Relaxed point defects in Sc3Pt2Mg3 (P4/mmm)

Each is one defect in a periodic cell, named by the atoms that it adds and removes. Nearby atoms may have rearranged, and its site needn't be the most stable one. Unless it was free, the lattice is the bulk crystal's, which may come from another functional.

One Mg vacancy (Mg23Pt16Sc24), relaxed in r2SCAN:
63
Lattice="6.6501 6.6501 0 -6.6501 6.6501 0 0 0 14.7712" pbc="T T T"
Sc 0 0 0
Sc -3.325 3.325 0
Sc 0 3.34 0
Sc 3.325 3.325 0
Sc -3.31 6.65 0
Sc 0 6.65 0
Sc 3.31 6.65 0
Sc 0 9.961 0
Pt -1.676 1.676 1.617
Pt 1.676 1.676 1.617
Pt -4.974 4.974 1.617
Pt 4.974 4.974 1.617
Pt -1.657 4.993 1.676
Pt 1.657 4.993 1.676
Pt -1.657 8.307 1.676
Pt 1.657 8.307 1.676
Sc 0 0 3.127
Sc -3.325 3.325 3.171
Sc 0 3.284 3.176
Sc 3.325 3.325 3.171
Sc -3.366 6.65 3.176
Sc 0 6.65 3.17
Sc 3.366 6.65 3.176
Sc 0 10.016 3.176
Mg -1.67 4.981 5.383
Mg 1.67 4.981 5.383
Mg -1.67 8.32 5.383
Mg 1.67 8.32 5.383
Mg -1.602 1.602 5.503
Mg 1.602 1.602 5.503
Mg -5.048 5.048 5.503
Mg 5.048 5.048 5.503
Mg -3.325 3.325 7.386
Mg 3.325 3.325 7.386
Mg 0 3.41 7.386
Mg -3.24 6.65 7.386
Mg 0 6.65 7.386
Mg 3.24 6.65 7.386
Mg 0 9.89 7.386
Mg -1.602 1.602 9.268
Mg 1.602 1.602 9.268
Mg -5.048 5.048 9.268
Mg 5.048 5.048 9.268
Mg -1.67 4.981 9.388
Mg 1.67 4.981 9.388
Mg -1.67 8.32 9.388
Mg 1.67 8.32 9.388
Sc 0 0 11.644
Sc -3.325 3.325 11.601
Sc 0 3.284 11.595
Sc 3.325 3.325 11.601
Sc -3.366 6.65 11.595
Sc 0 6.65 11.602
Sc 3.366 6.65 11.595
Sc 0 10.016 11.595
Pt -1.657 4.993 13.095
Pt 1.657 4.993 13.095
Pt -1.657 8.307 13.095
Pt 1.657 8.307 13.095
Pt -1.676 1.676 13.154
Pt 1.676 1.676 13.154
Pt -4.974 4.974 13.154
Pt 4.974 4.974 13.154
